Relaxed structures from a DFT study of the aqueous equilibrium [Cd(H2O)7]²⁺ + C6H5O7³⁻ ⇌ [Cd(C6H5O7)(H2O)5]⁻ + 2 H2O; ligand, in any protonation state: citrate

They can include metastable forms and fragments. Learned potentials proposed many of the starting structures.

A dissolved species (6 C, 1 Cd, 11 H and 10 O atoms, charge -1, singlet), relaxed in B3LYP-D4 in a continuum of water:
28
pbc="F F F"
Cd -0.159 -1.642 -0.368
O -0.485 0.651 -0.57
C 0.199 1.272 0.53
C -0.71 1.223 1.766
C -1.115 -0.129 2.37
O -0.963 -1.214 1.716
O -1.625 -0.093 3.513
C 0.472 2.74 0.147
C 1.237 2.914 -1.172
O 1.022 2.048 -2.085
O 1.997 3.903 -1.299
C 1.554 0.547 0.832
O 1.763 -0.588 0.291
O 2.352 1.119 1.599
H -0.246 1.814 2.569
H -1.651 1.739 1.509
H -0.502 3.243 0.021
H 1.003 3.254 0.957
O 0.286 -3.862 0.203
O 0.689 -2.046 -2.524
O -2.249 -2.262 -1.246
H -0.008 1.017 -1.379
H 1.07 -4.203 -0.259
H 0.491 -3.954 1.148
H 1.127 -1.252 -2.874
H -0.02 -2.243 -3.158
H -2.659 -1.511 -1.706
H -2.87 -2.484 -0.532

A dissolved species (6 C, 1 Cd, 9 H and 9 O atoms, charge -1, singlet), relaxed in B3LYP-D4 in a continuum of water:
25
pbc="F F F"
Cd 1.836 -0.129 0.456
O 0.028 0.673 -0.738
C -1.126 0.016 -0.187
C -1.241 -1.386 -0.804
C -0.136 -2.431 -0.592
O 1.05 -2.085 -0.251
O -0.444 -3.619 -0.82
C -2.367 0.848 -0.565
C -2.286 2.32 -0.139
O -3.344 2.92 0.158
O -1.128 2.86 -0.149
C -1.014 -0.09 1.371
O 0.132 0.092 1.906
O -2.046 -0.364 2.009
H -1.323 -1.258 -1.897
H -2.187 -1.838 -0.474
H -2.46 0.836 -1.664
H -3.274 0.389 -0.154
O 3.314 1.259 -0.583
O 3.516 -0.684 1.92
H 4.301 -1.034 1.466
H 2.958 1.614 -1.415
H -0.156 1.652 -0.567
H 3.248 -1.384 2.538
H 4.149 0.824 -0.824

A dissolved species (6 C, 1 Cd, 11 H and 10 O atoms, charge -1, singlet), relaxed in B3LYP-D4 in a continuum of water:
28
pbc="F F F"
Cd -0.213 -1.637 -0.33
O -0.49 0.661 -0.539
C 0.222 1.275 0.547
C -0.677 1.264 1.791
C -1.128 -0.071 2.398
O -0.979 -1.169 1.762
O -1.667 -0.01 3.527
C 0.534 2.729 0.144
C 1.295 2.864 -1.183
O 1.044 1.995 -2.084
O 2.085 3.825 -1.328
C 1.56 0.517 0.846
O 1.739 -0.625 0.31
O 2.375 1.073 1.607
H -0.184 1.836 2.59
H -1.599 1.816 1.541
H -0.426 3.258 0.017
H 1.085 3.238 0.943
O 0.368 -3.841 0.166
O 0.511 -1.86 -2.565
O -2.285 -2.428 -1.088
H -0.01 1.002 -1.357
H 0.676 -4.317 -0.623
H 1.111 -3.885 0.79
H -0.229 -2.012 -3.176
H 0.918 -1.031 -2.867
H -2.811 -1.716 -1.49
H -2.827 -2.75 -0.349

A dissolved species (6 C, 1 Cd, 11 H and 10 O atoms, charge -1, singlet), relaxed in B3LYP-D4 in a continuum of water:
28
pbc="F F F"
Cd -0.053 -1.629 -0.365
O -0.468 0.652 -0.538
C 0.198 1.288 0.564
C -0.699 1.19 1.805
C -1.052 -0.183 2.394
O -0.869 -1.254 1.723
O -1.553 -0.18 3.541
C 0.411 2.77 0.195
C 1.164 2.986 -1.125
O 0.973 2.126 -2.048
O 1.892 4 -1.242
C 1.582 0.614 0.85
O 1.828 -0.511 0.305
O 2.366 1.214 1.611
H -0.253 1.788 2.612
H -1.66 1.673 1.56
H -0.583 3.235 0.076
H 0.924 3.296 1.008
O 0.613 -3.8 0.163
O 0.787 -1.925 -2.543
O -2.111 -2.367 -1.232
H -0.012 1.045 -1.347
H 0.123 -4.16 0.922
H 0.448 -4.425 -0.562
H 0.086 -2.131 -3.183
H 1.189 -1.101 -2.867
H -2.533 -1.676 -1.769
H -2.739 -2.537 -0.51

A dissolved species (6 C, 1 Cd, 15 H and 12 O atoms, charge -1, singlet), relaxed in B3LYP-D4 in a continuum of water:
34
pbc="F F F"
Cd 0.427 -0.46 1.903
O 0.8 0.705 -1.944
C -0.608 0.923 -2.088
C -1.007 2.139 -1.206
C -0.383 2.021 0.18
O -0.889 1.165 0.982
O 0.621 2.726 0.459
C -1.398 -0.338 -1.678
C -0.794 -1.643 -2.196
O -0.692 -1.814 -3.433
O -0.42 -2.504 -1.327
C -0.863 1.295 -3.582
O -2.042 1.528 -3.935
O 0.167 1.355 -4.309
H -0.651 3.062 -1.681
H -2.102 2.177 -1.121
H -2.419 -0.241 -2.077
H -1.471 -0.374 -0.589
O 1.851 1.354 2.382
O 1.838 -1.951 3.075
O -0.767 -0.268 3.927
O -1.001 -2.175 1.239
O 1.648 -0.982 -0.032
H 1.169 -1.748 -0.409
H 2.767 1.177 2.115
H 2.537 -2.292 2.494
H -0.45 0.485 4.452
H -0.793 -3.011 1.684
H -0.828 -2.333 0.259
H 1.158 0.848 -2.848
H 2.309 -1.503 3.796
H -0.656 -1.041 4.504
H 1.489 1.999 1.707
H 1.453 -0.279 -0.704

A dissolved species (6 C, 1 Cd, 13 H and 11 O atoms, charge -1, singlet), relaxed in B3LYP-D4 in a continuum of water:
31
pbc="F F F"
Cd 1.374 1.116 -0.159
O -0.613 0.111 0.654
C -0.9 -1.211 0.169
C -1.455 -2.043 1.327
C -0.525 -2.244 2.534
O 0.664 -1.805 2.496
O -1.017 -2.868 3.511
C -1.937 -1.112 -0.982
C -1.531 -0.026 -1.982
O -0.707 -0.333 -2.891
O -1.987 1.141 -1.798
C 0.415 -1.84 -0.379
O 1.427 -1.096 -0.574
O 0.385 -3.06 -0.633
H -1.752 -3.038 0.965
H -2.376 -1.56 1.69
H -2.016 -2.089 -1.476
H -2.911 -0.857 -0.54
O 2.039 0.454 1.991
O 3.18 2.557 -0.087
O 1.514 1.178 -2.532
O -0.185 2.818 -0.597
H 1.383 2.079 -2.867
H -0.905 2.313 -1.056
H 1.812 1.093 2.684
H 3.45 2.769 0.821
H 2.996 3.415 -0.506
H 1.48 -0.352 2.175
H 0.703 0.674 -2.811
H -1.416 0.654 0.634
H -0.59 3.162 0.215

A dissolved species (6 C, 1 Cd, 15 H and 12 O atoms, charge -1, singlet), relaxed in B3LYP-D4 in a continuum of water:
34
pbc="F F F"
Cd 0.446 -0.407 1.92
O 0.828 0.738 -1.939
C -0.579 0.957 -2.086
C -0.978 2.177 -1.21
C -0.359 2.063 0.178
O -0.867 1.21 0.98
O 0.645 2.768 0.458
C -1.371 -0.302 -1.672
C -0.765 -1.609 -2.179
O -0.655 -1.788 -3.414
O -0.399 -2.467 -1.303
C -0.831 1.322 -3.582
O -2.009 1.555 -3.939
O 0.2 1.377 -4.309
H -0.618 3.098 -1.688
H -2.073 2.219 -1.13
H -2.391 -0.207 -2.075
H -1.449 -0.331 -0.582
O 1.844 1.418 2.414
O 1.929 -1.85 3.07
O -0.715 -0.217 3.962
O -0.985 -2.118 1.255
O 1.68 -0.924 -0.011
H 1.215 -1.701 -0.38
H 2.769 1.249 2.175
H 1.467 -2.596 3.486
H -0.178 0.242 4.628
H -0.783 -2.954 1.702
H -0.806 -2.28 0.275
H 1.188 0.875 -2.844
H 2.553 -2.259 2.448
H -0.924 -1.079 4.359
H 1.494 2.055 1.724
H 1.478 -0.231 -0.692

A dissolved species (6 C, 1 Cd, 15 H and 12 O atoms, charge -1, singlet), relaxed in B3LYP-D4 in a continuum of water:
34
pbc="F F F"
Cd 0.273 -1.49 0.118
O 0.72 0.906 -0.154
C -0.444 1.738 -0.172
C -0.284 2.791 -1.291
C -0.008 2.176 -2.67
O 0.886 1.258 -2.71
O -0.624 2.603 -3.669
C -0.55 2.422 1.208
C -0.497 1.388 2.333
O -1.547 0.719 2.564
O 0.603 1.207 2.93
C -1.728 0.892 -0.454
O -1.612 -0.37 -0.545
O -2.803 1.511 -0.593
H 0.584 3.422 -1.037
H -1.17 3.433 -1.331
H -1.494 2.982 1.255
H 0.29 3.124 1.306
O -1.083 -3.392 -0.647
O -1.026 -1.867 2.08
O 0.939 -1.466 -2.194
O 1.852 -0.987 1.87
O 1.815 -3.313 0.102
H 1.053 0.918 -1.094
H -0.885 -3.558 -1.583
H -2.012 -3.111 -0.642
H -0.479 -2.247 2.785
H -1.251 -0.947 2.391
H 1.864 -1.734 -2.308
H 0.893 -0.542 -2.53
H 2.693 -0.69 1.489
H 1.473 -0.186 2.31
H 1.363 -4.148 -0.102
H 2.194 -3.441 0.986

A dissolved species (6 C, 1 Cd, 13 H and 11 O atoms, charge -1, singlet), relaxed in B3LYP-D4 in a continuum of water:
31
pbc="F F F"
Cd -0.207 1.498 -0.017
O -0.609 -0.805 0.098
C 0.628 -1.507 0.29
C 0.532 -2.846 -0.473
C 0.198 -2.683 -1.964
O 0.761 -3.422 -2.799
O -0.684 -1.801 -2.261
C 0.795 -1.74 1.794
C 0.783 -0.49 2.683
O 0.811 -0.675 3.923
O 0.76 0.661 2.137
C 1.855 -0.708 -0.266
O 1.669 0.455 -0.747
O 2.964 -1.277 -0.218
H 1.46 -3.417 -0.357
H -0.284 -3.435 -0.022
H 1.738 -2.274 1.985
H -0.015 -2.401 2.14
O -2.542 1.722 0.23
O -0.249 3.061 1.823
O -0.84 1.053 -2.41
O 0.49 3.471 -1.101
H -0.905 -1.069 -0.821
H -3.01 1.37 -0.545
H -2.819 2.651 0.291
H 0.097 2.346 2.403
H -1.153 3.233 2.13
H -1.769 1.245 -2.613
H -0.752 0.083 -2.527
H 0.054 4.263 -0.746
H 0.24 3.44 -2.039

A dissolved species (6 C, 1 Cd, 15 H and 12 O atoms, charge -1, singlet), relaxed in B3LYP-D4 in a continuum of water:
34
pbc="F F F"
Cd 0.265 -1.512 0.167
O 0.739 0.883 -0.083
C -0.415 1.728 -0.095
C -0.243 2.787 -1.206
C 0.031 2.179 -2.589
O 0.92 1.257 -2.635
O -0.584 2.613 -3.586
C -0.513 2.402 1.291
C -0.46 1.358 2.406
O -1.512 0.694 2.639
O 0.644 1.162 2.993
C -1.709 0.899 -0.385
O -1.604 -0.361 -0.503
O -2.778 1.531 -0.508
H 0.63 3.409 -0.946
H -1.123 3.437 -1.244
H -1.453 2.967 1.346
H 0.331 3.098 1.391
O -1.211 -3.313 -0.612
O -0.973 -1.901 2.172
O 0.96 -1.474 -2.137
O 1.857 -1.039 1.903
O 1.661 -3.446 0.197
H 1.075 0.901 -1.021
H -0.828 -3.758 -1.385
H -1.998 -2.861 -0.957
H -1.23 -0.983 2.463
H -1.809 -2.338 1.946
H 1.883 -1.748 -2.248
H 0.922 -0.547 -2.467
H 2.692 -0.739 1.512
H 1.488 -0.24 2.356
H 2.552 -3.234 0.518
H 1.794 -3.81 -0.693

A dissolved species with 12 outer waters (6 C, 1 Cd, 39 H and 24 O atoms, charge -1, singlet), relaxed in B3LYP-D4 in a continuum of water:
70
pbc="F F F"
Cd 0.281 -0.829 -0.444
O 0.924 1.65 -0.331
C -0.184 2.534 -0.212
C -0.012 3.704 -1.21
C 0.122 3.188 -2.65
O 1.061 2.351 -2.858
O -0.684 3.579 -3.529
C -0.218 3.039 1.247
C -0.086 1.875 2.225
O -1.125 1.209 2.512
O 1.063 1.59 2.674
C -1.509 1.795 -0.556
O -1.463 0.563 -0.816
O -2.569 2.469 -0.588
H 0.914 4.238 -0.946
H -0.855 4.398 -1.124
H -1.161 3.57 1.427
H 0.621 3.733 1.389
O -1.535 -2.159 -1.396
O -0.719 -1.359 1.668
O 1.353 -0.41 -2.569
O 2.213 -0.53 0.966
O 1.492 -2.82 -0.72
H 1.264 1.769 -1.251
H -1.175 -3.005 -1.74
H -1.861 -1.675 -2.193
H -0.851 -0.472 2.083
H -1.639 -1.662 1.459
H 2.296 -0.36 -2.269
H 1.141 0.506 -2.856
H 2.408 -1.386 1.415
H 1.957 0.119 1.649
H 1.778 -3.185 0.144
H 1.011 -3.51 -1.224
O -3.707 0.793 1.479
H -3.651 1.342 0.672
H -2.841 0.971 1.91
O -2.92 1.819 -3.434
H -3.076 1.967 -2.48
H -2.157 2.408 -3.619
O -0.046 -4.162 -2.576
H 0.038 -3.54 -3.345
H -0.251 -5.036 -2.94
O -1.367 0.185 5.107
H -1.349 0.54 4.191
H -0.423 -0.01 5.265
O 3.746 -0.097 -1.307
H 4.397 -0.812 -1.37
H 3.325 -0.209 -0.424
O 3.359 2.73 1.671
H 2.514 2.362 2.025
H 3.306 2.553 0.72
O 0.623 -2.644 3.71
H 0.043 -2.272 3.005
H 0.98 -1.836 4.146
O 2.482 -3.119 1.838
H 1.856 -3.067 2.612
H 3.297 -3.527 2.166
O -3.248 -1.907 0.812
H -3.482 -0.957 0.928
H -2.818 -1.979 -0.068
O -2.333 -0.856 -3.7
H -3.13 -1.226 -4.108
H -2.51 0.117 -3.615
O 1.43 -0.183 4.704
H 1.321 0.463 3.957
H 2.272 0.036 5.128
O 0.126 -2.115 -4.368
H -0.754 -1.692 -4.271
H 0.695 -1.552 -3.794

A dissolved species with 12 outer waters (6 C, 1 Cd, 35 H and 22 O atoms, charge -1, singlet), relaxed in B3LYP-D4 in a continuum of water:
64
pbc="F F F"
Cd 0.317 -1.322 -0.455
O -0.323 0.934 -0.65
C 0.434 1.728 0.274
C -0.313 1.733 1.611
C -0.666 0.377 2.214
O -0.134 -0.685 1.765
O -1.482 0.378 3.175
C 0.522 3.163 -0.286
C 1.101 3.23 -1.702
O 0.7 2.338 -2.522
O 1.901 4.147 -2.003
C 1.876 1.147 0.444
O 2.137 0.026 -0.1
O 2.701 1.814 1.096
H 0.282 2.277 2.362
H -1.25 2.295 1.488
H -0.504 3.563 -0.34
H 1.093 3.802 0.393
O 1.749 -3.141 -0.643
O -0.017 -1.448 -2.76
O -1.356 -2.91 -0.192
H -0.066 1.282 -1.559
H 1.861 -3.573 0.245
H 1.245 -3.771 -1.199
H -0.905 -1.055 -2.982
H 0.67 -0.874 -3.2
H -1.335 -3.492 -0.977
H -2.275 -2.557 -0.067
O 2.811 5.938 -0.19
H 2.129 6.621 -0.103
H 2.441 5.29 -0.847
O -3.04 -1.876 3.173
H -2.362 -2.577 3.114
H -2.495 -1.052 3.249
O 1.981 -4.101 1.873
H 2.062 -5.062 1.973
H 1.071 -3.879 2.194
O -2.453 -0.401 -3.257
H -3.093 -1.092 -3.49
H -2.759 -0.047 -2.381
O -0.565 -3.272 2.482
H -0.908 -3.457 1.583
H -0.376 -2.303 2.412
O 3.967 -0.495 -2.044
H 3.403 -0.32 -1.253
H 4.118 -1.452 -2.032
O -0.208 -4.162 -2.425
H -0.284 -4.768 -3.177
H -0.123 -3.257 -2.805
O 3.013 4.381 2.15
H 2.836 3.48 1.8
H 2.938 4.96 1.359
O -3.064 0.596 -0.788
H -2.119 0.777 -0.594
H -3.29 -0.204 -0.261
O -2.648 2.674 4.104
H -3.102 2.402 4.915
H -2.219 1.849 3.767
O 1.882 0.174 -3.77
H 2.668 -0.071 -3.228
H 1.566 1.021 -3.383
O -3.669 -1.763 0.542
H -3.529 -1.802 1.529
H -4.541 -2.154 0.377
